Relaxed surfaces of CuAuS (Cmme)

Miller indices refer to the conventional cell with roughly a = 7.3 Å, b = 7.2 Å, c = 5.0 Å. A slab's termination, or an adsorbate's site, needn't be the most stable one. Unless it was free, the lattice is the bulk crystal's, which may come from another functional.

A (010) slab (16 Au, 16 Cu and 16 S atoms), relaxed in r2SCAN with the first 20 atoms held:
48
Lattice="8.9665 0 0 3.534 8.2407 0 0 0 28.5316" pbc="T T F"
Au 6.046 1.03 12.477
S 8.338 0.953 12.477
S 3.753 1.107 12.477
Au 9.171 3.09 12.477
S 5.622 5.073 12.477
Au 3.33 5.15 12.477
S 10.004 5.228 12.477
Au 6.455 7.211 12.477
Cu 0 0 14.266
Cu 3.125 2.06 14.266
Cu 6.25 4.12 14.266
Cu 9.375 6.181 14.266
Au 6.046 1.03 16.055
S 2.497 3.013 16.055
Au 9.171 3.09 16.055
S 6.878 3.167 16.055
Au 3.33 5.15 16.055
S 8.747 7.134 16.055
Au 6.455 7.211 16.055
S 4.162 7.288 16.055
S 6.6 3.274 8.719
S 9.025 7.027 8.719
Au 6.046 1.03 8.94
Cu 8.643 0.743 9.107
Cu 3.448 1.318 9.107
S 2.238 3.127 9.122
Au 8.874 3.238 9.101
Au 6.751 7.063 9.101
S 4.421 7.174 9.122
Au 3.33 5.15 9.346
Cu 6.125 4.108 10.619
Cu 9.501 6.193 10.619
Cu 2.722 2.513 11.168
Cu 3.937 7.788 11.168
Cu 5.993 4.669 17.364
Cu 9.633 5.632 17.364
Cu 3.186 2.171 17.912
Cu 12.44 8.13 17.912
Au 3.33 5.15 19.185
Au 9.19 2.759 19.431
Cu 6.805 3.531 19.425
S 10.006 4.944 19.409
S 5.619 5.356 19.409
Cu 8.82 6.77 19.425
Au 6.435 7.541 19.431
Au 6.046 1.03 19.592
S 8.327 0.655 19.812
S 3.765 1.405 19.812
